Relaxed structures: Au(111) on SrHfO3(001) (orthorhombic perovskite structure)

The metal film is strained to fit the substrate, and the learned potential PET-MAD placed it. DFT then relaxed the substrate's upper half and the film's two nearest planes, with the rest of the film rigid.

The substrate's slab alone (24 Hf, 72 O and 24 Sr atoms), relaxed in r2SCAN+rVV10:
120
Lattice="5.781 8.1393 0 -11.5621 8.1393 0 0 0 31.2524" pbc="T T F"
O -1.899 4.115 5.5
O -7.68 8.093 5.5
O -1.899 8.093 5.5
O 3.882 8.093 5.5
O -7.68 12.255 5.5
O -1.899 12.255 5.5
O 0.201 2.034 6.038
O -5.58 10.174 6.038
O 0.201 10.174 6.038
Sr -8.813 10.174 6.189
Sr -3.032 10.174 6.189
Sr 2.749 10.174 6.189
Sr -3.05 6.104 6.349
Sr 2.731 6.104 6.349
Sr -3.05 14.244 6.349
Hf -0.242 4.021 6.476
O -5.636 6.104 6.472
O 0.145 6.104 6.472
Hf -6.023 8.187 6.476
Hf -0.241 8.187 6.476
Hf 5.54 8.187 6.476
Hf -6.023 12.161 6.476
Hf -0.242 12.161 6.476
O -5.636 14.243 6.472
O -4.126 3.899 7.608
O 1.655 3.899 7.608
O -9.907 8.309 7.608
O -4.126 8.309 7.608
O 1.655 8.309 7.608
O -4.126 12.039 7.608
O -1.138 3.819 8.194
O -6.919 8.389 8.194
O -1.138 8.389 8.194
O 4.643 8.389 8.194
O -6.919 11.959 8.194
O -1.138 11.959 8.194
O -8.516 6.104 8.876
O -2.735 6.104 8.876
O 3.046 6.104 8.876
Sr 0.161 2.034 9.342
Hf -2.946 4.086 9.261
Hf 2.835 4.086 9.261
Sr -5.932 6.104 9.323
Sr -0.151 6.104 9.323
Hf -8.727 8.123 9.261
Hf -2.946 8.123 9.261
Hf 2.835 8.123 9.261
Sr -5.62 10.174 9.342
Sr 0.161 10.174 9.342
Hf -2.946 12.225 9.261
Sr -5.932 14.243 9.323
O -8.773 10.174 9.632
O -2.991 10.174 9.632
O 2.79 10.174 9.632
O -4.524 4.371 10.545
O 1.257 4.371 10.545
O -10.305 7.838 10.545
O -4.524 7.838 10.545
O 1.257 7.838 10.545
O -4.524 12.51 10.545
O -1.643 4.354 10.942
O -7.424 7.855 10.942
O -1.643 7.855 10.942
O 4.138 7.855 10.942
O -7.424 12.493 10.942
O -1.643 12.493 10.942
O -0.089 2.035 11.835
O -5.87 10.174 11.835
O -0.089 10.174 11.835
Sr -2.727 2.035 12.122
Sr -3.042 6.104 12.148
Sr 2.739 6.104 12.148
Sr -8.508 10.174 12.122
Sr -2.727 10.174 12.122
Sr -3.042 14.244 12.148
Hf -0.052 4.083 12.213
Hf -5.833 8.126 12.213
Hf -0.052 8.126 12.213
Hf 5.729 8.126 12.213
Hf -5.833 12.222 12.213
Hf -0.052 12.222 12.213
O -5.627 6.104 12.589
O 0.154 6.104 12.589
O -5.627 14.244 12.589
O -4.02 3.824 13.274
O 1.761 3.824 13.274
O -9.801 8.386 13.274
O -4.02 8.386 13.274
O 1.761 8.386 13.274
O -4.02 11.963 13.274
O -1.222 3.896 13.871
O -7.003 8.313 13.871
O -1.222 8.313 13.871
O 4.559 8.313 13.871
O -7.003 12.035 13.871
O -1.222 12.035 13.871
Hf -3.125 4.021 14.993
Hf 2.656 4.021 14.993
O -8.52 6.104 14.992
O -2.739 6.104 14.992
O 3.042 6.104 14.992
Hf -8.906 8.188 14.992
Hf -3.125 8.188 14.992
Hf 2.656 8.188 14.992
Hf -3.125 12.161 14.993
Sr -5.933 6.104 15.121
Sr -0.152 6.104 15.121
Sr -5.933 14.244 15.121
Sr -0.137 2.035 15.298
Sr -5.918 10.174 15.298
Sr -0.137 10.174 15.298
O -2.686 2.035 15.433
O -8.467 10.174 15.433
O -2.686 10.174 15.433
O -4.78 4.117 15.972
O 1.001 4.117 15.972
O -10.561 8.092 15.972
O -4.78 8.092 15.972
O 1.001 8.092 15.972
O -4.78 12.256 15.972

The strained film alone (80 Au atoms), relaxed in r2SCAN+rVV10:
80
Lattice="5.781 8.1393 0 -11.5621 8.1393 0 0 0 31.2524" pbc="T T F"
Au 0.699 1.803 18.079
Au -1.614 3.431 18.079
Au 0.988 4.651 18.079
Au -3.926 5.058 18.079
Au 3.589 5.872 18.079
Au -1.325 6.279 18.079
Au -6.238 6.686 18.079
Au 1.277 7.5 18.079
Au -3.637 7.907 18.079
Au -8.551 8.314 18.079
Au 3.878 8.721 18.079
Au -1.036 9.128 18.079
Au -5.949 9.535 18.079
Au 1.566 10.349 18.079
Au -3.348 10.756 18.079
Au -8.262 11.163 18.079
Au -0.746 11.977 18.079
Au -5.66 12.384 18.079
Au -3.059 13.605 18.079
Au -5.371 15.232 18.079
Au -0.26 0.455 20.534
Au -2.573 2.083 20.534
Au 0.029 3.304 20.534
Au -4.885 3.711 20.534
Au 2.63 4.525 20.534
Au -2.284 4.932 20.534
Au -7.198 5.339 20.534
Au 0.318 6.153 20.534
Au -4.596 6.56 20.534
Au -9.51 6.967 20.534
Au 2.919 7.374 20.534
Au -1.995 7.781 20.534
Au -6.909 8.188 20.534
Au 0.607 9.002 20.534
Au -4.307 9.409 20.534
Au -9.221 9.816 20.534
Au -1.706 10.629 20.534
Au -6.62 11.036 20.534
Au -4.018 12.257 20.534
Au -6.33 13.885 20.534
Au -0.924 1.962 22.93
Au 1.678 3.182 22.93
Au -3.236 3.589 22.93
Au -0.635 4.81 22.93
Au -5.548 5.217 22.93
Au 1.967 6.031 22.93
Au -2.947 6.438 22.93
Au -7.861 6.845 22.93
Au 4.568 7.252 22.93
Au -0.346 7.659 22.93
Au -5.259 8.066 22.93
Au -10.173 8.473 22.93
Au 2.256 8.88 22.93
Au -2.658 9.287 22.93
Au -7.572 9.694 22.93
Au -0.056 10.508 22.93
Au -4.97 10.915 22.93
Au -2.369 12.136 22.93
Au -7.283 12.543 22.93
Au -4.681 13.763 22.93
Au 0.714 1.826 25.297
Au -1.598 3.454 25.297
Au 1.003 4.675 25.297
Au -3.91 5.082 25.297
Au 3.605 5.895 25.297
Au -1.309 6.302 25.297
Au -6.223 6.709 25.297
Au 1.292 7.523 25.297
Au -3.621 7.93 25.297
Au -8.535 8.337 25.297
Au 3.894 8.744 25.297
Au -1.02 9.151 25.297
Au -5.934 9.558 25.297
Au 1.582 10.372 25.297
Au -3.332 10.779 25.297
Au -8.246 11.186 25.297
Au -0.731 12 25.297
Au -5.645 12.407 25.297
Au -3.043 13.628 25.297
Au -5.356 15.256 25.297
